Relaxed structures: P4/mmm TaRu(110) on I-42d AgGaS2(110)

6 cells of TaRu(110) on 2 of AgGaS2(110), with [001] along [1-11]; the film is strained by −0.9% and −3.2% in the plane and +3.1% along its normal. The learned potential PET-MAD placed the film on the substrate, for up to three pairs of terminations. DFT then relaxed up to 6 Å on each side of the interface, with the rest of the substrate held and the rest of the film rigid, and the same atoms of each slab alone.

The interface (22 Ag, 22 Ga, 36 Ru, 44 S and 36 Ta atoms), relaxed in r2SCAN+rVV10:
160
Lattice="6.56 0 0 -3.0938 12.75 0 0 0 48" pbc="T T F"
S 2.85 5.71 7.005
S 1.303 12.085 7.005
S 0.042 2.32 7.659
S -1.504 8.695 7.659
Ga 6.098 0.163 8.033
Ag 2.267 3.533 7.978
Ga 4.551 6.538 8.033
Ag 0.72 9.908 7.978
Ag 1.957 6.259 9.311
Ag 0.41 12.634 9.311
S -0.564 5.521 9.423
S -2.111 11.896 9.423
Ga 5.769 3.246 9.549
Ga 4.222 9.621 9.549
S 3.637 2.438 9.769
S 2.09 8.813 9.769
S 0.32 2.533 11.433
S -1.227 8.908 11.433
Ag 6.537 0.018 11.61
Ga 2.497 3.181 11.593
Ag 4.991 6.393 11.61
Ga 0.95 9.556 11.593
S 2.626 5.462 11.706
S 1.079 11.837 11.706
S 3.425 2.27 13.461
S 1.878 8.645 13.461
Ga 3.28 0 13.615
Ag -0.773 3.188 13.615
Ga 1.733 6.375 13.615
Ag -2.32 9.562 13.615
S -0.439 5.699 13.768
S -1.986 12.074 13.768
S 2.841 5.699 15.489
S 1.294 12.074 15.489
Ga 0 0 15.642
Ag 2.507 3.188 15.642
Ga -1.547 6.375 15.642
Ag 0.96 9.562 15.642
S 0.145 2.27 15.796
S -1.402 8.645 15.796
S -0.629 5.457 17.516
S -2.175 11.832 17.516
Ag 3.28 0 17.67
Ga -0.773 3.188 17.67
Ag 1.733 6.375 17.67
Ga -2.32 9.562 17.67
S 3.615 2.511 17.823
S 2.068 8.886 17.823
S 0.335 2.511 19.544
S -1.212 8.886 19.544
Ag 0 0 19.697
Ga 2.507 3.188 19.697
Ag -1.547 6.375 19.697
Ga 0.96 9.562 19.697
S 2.651 5.457 19.851
S 1.105 11.832 19.851
S 3.425 2.27 21.571
S 1.878 8.645 21.571
Ga 3.28 0 21.725
Ag -0.773 3.188 21.725
Ga 1.733 6.375 21.725
Ag -2.32 9.562 21.725
S -0.439 5.699 21.878
S -1.986 12.074 21.878
S 2.835 5.761 23.615
S 1.306 12.081 23.594
Ga 0.001 0.024 23.715
Ag 2.532 3.297 23.705
Ga -1.535 6.411 23.75
Ag 1.038 9.57 23.82
S 0.198 2.283 23.924
S -1.368 8.666 24.016
S -2.128 11.824 25.532
S -0.736 5.389 25.616
S 3.55 2.159 25.678
Ga 5.573 3.101 25.68
Ga 4.088 9.579 25.827
Ag 1.885 6.099 25.896
S 2.01 8.736 26.006
Ag 0.524 11.963 26.086
Ag 2.882 12.568 27.398
Ga 2.79 3.043 27.631
Ag 4.48 5.858 27.65
Ga 1.361 10.065 27.83
S -0.473 2.783 28.016
S 2.494 0.308 28.17
S 1.276 5.861 28.314
S -1.992 9.78 28.288
Ta 1.194 3.755 29.609
Ta 1.254 12.151 29.606
Ta 4.489 3.609 29.73
Ta 1.243 7.743 29.81
Ta -1.998 11.904 29.76
Ru 6.095 1.308 29.93
Ta 4.523 7.964 29.921
Ru -0.109 9.909 29.939
Ru 2.729 1.64 30.041
Ru 3.1 5.754 29.957
Ru 2.724 9.949 29.999
Ru -0.578 5.78 30.121
Ta 4.422 1.394 31.98
Ta 1.106 1.606 32.003
Ta 1.191 5.629 31.997
Ru -0.499 12.136 32.023
Ru -0.634 3.59 32.06
Ru 2.918 3.658 32.086
Ru -0.219 7.9 32.114
Ru 2.667 7.871 32.076
Ta -2.005 9.855 32.058
Ta 1.258 10.139 32.127
Ru 3.054 12.104 32.088
Ta 4.473 5.875 32.199
Ta 1.188 3.562 34.242
Ru 2.881 1.53 34.266
Ru 5.981 1.511 34.271
Ta 4.462 3.726 34.294
Ru -0.26 5.769 34.295
Ru 2.707 5.764 34.301
Ta 4.521 7.817 34.259
Ta 1.252 7.975 34.31
Ru -0.467 10.041 34.305
Ru 3.026 10.037 34.311
Ta 1.302 12.097 34.276
Ta -1.975 12.215 34.256
Ta 1.151 1.527 36.473
Ta 4.431 1.527 36.473
Ru -0.46 3.655 36.504
Ru 2.82 3.655 36.504
Ta 1.213 5.777 36.473
Ta 4.493 5.777 36.473
Ru -0.397 7.905 36.504
Ru 2.882 7.905 36.504
Ta -2.005 10.027 36.473
Ta 1.275 10.027 36.473
Ru -0.335 12.155 36.504
Ru 2.945 12.155 36.504
Ru 2.784 1.528 38.679
Ru 6.064 1.528 38.679
Ru -0.434 5.778 38.679
Ru 2.846 5.778 38.679
Ru -0.372 10.028 38.679
Ru 2.908 10.028 38.679
Ta 1.18 3.654 38.758
Ta 4.46 3.654 38.758
Ta 1.242 7.904 38.758
Ta 4.522 7.904 38.758
Ta -1.976 12.153 38.758
Ta 1.304 12.153 38.758
Ru -0.451 3.653 40.781
Ru 2.829 3.653 40.781
Ru -0.389 7.903 40.781
Ru 2.891 7.903 40.781
Ru -0.327 12.153 40.781
Ru 2.953 12.153 40.781
Ta 1.157 1.53 41.016
Ta 4.437 1.53 41.016
Ta 1.219 5.78 41.016
Ta 4.499 5.78 41.016
Ta -1.999 10.03 41.016
Ta 1.281 10.03 41.016

The strained slab of P4/mmm TaRu(110) alone (36 Ru and 36 Ta atoms), relaxed in r2SCAN+rVV10:
72
Lattice="6.56 0 0 -3.0938 12.75 0 0 0 25.6" pbc="T T F"
Ta 1.243 3.563 7.201
Ta 4.525 3.592 7.193
Ta 1.306 7.842 7.193
Ta 4.585 7.812 7.201
Ta -1.911 12.092 7.193
Ta 1.367 12.062 7.201
Ru 2.858 1.451 7.445
Ru 6.116 1.453 7.445
Ru -0.36 5.701 7.445
Ru 2.898 5.703 7.445
Ru -0.32 9.953 7.445
Ru 2.983 9.952 7.445
Ta 4.493 1.345 9.465
Ta 1.215 1.588 9.492
Ru -0.564 3.584 9.495
Ru 3.059 3.592 9.496
Ta 1.275 5.595 9.465
Ta 4.557 5.839 9.493
Ru -0.159 7.842 9.496
Ru 2.778 7.834 9.494
Ta -1.943 9.845 9.465
Ta 1.339 10.089 9.493
Ru -0.44 12.084 9.495
Ru 3.183 12.092 9.496
Ru 3.001 1.497 11.714
Ru 5.993 1.488 11.715
Ta 1.246 3.51 11.684
Ta 4.53 3.726 11.711
Ru -0.216 5.747 11.714
Ru 2.774 5.738 11.715
Ta 4.588 7.76 11.684
Ta 1.313 7.976 11.711
Ru -0.443 9.988 11.715
Ru 3.126 9.997 11.714
Ta 1.37 12.01 11.683
Ta -1.905 12.225 11.711
Ta 1.22 1.504 13.899
Ta 4.5 1.504 13.899
Ru -0.391 3.632 13.93
Ru 2.889 3.632 13.93
Ta 1.282 5.754 13.899
Ta 4.562 5.754 13.899
Ru -0.329 7.882 13.93
Ru 2.951 7.882 13.93
Ta -1.936 10.004 13.899
Ta 1.344 10.004 13.899
Ru -0.266 12.132 13.93
Ru 3.014 12.132 13.93
Ru 2.853 1.505 16.104
Ru 6.133 1.505 16.104
Ru -0.365 5.755 16.104
Ru 2.915 5.755 16.104
Ru -0.303 10.005 16.104
Ru 2.977 10.005 16.104
Ta 1.249 3.631 16.184
Ta 4.529 3.631 16.184
Ta 1.311 7.881 16.184
Ta 4.591 7.881 16.184
Ta -1.907 12.131 16.184
Ta 1.373 12.131 16.184
Ru -0.382 3.63 18.207
Ru 2.898 3.63 18.207
Ru -0.32 7.88 18.207
Ru 2.96 7.88 18.207
Ru -0.258 12.13 18.207
Ru 3.022 12.13 18.207
Ta 1.226 1.507 18.442
Ta 4.506 1.507 18.442
Ta 1.288 5.757 18.442
Ta 4.568 5.757 18.442
Ta -1.93 10.007 18.442
Ta 1.35 10.007 18.442
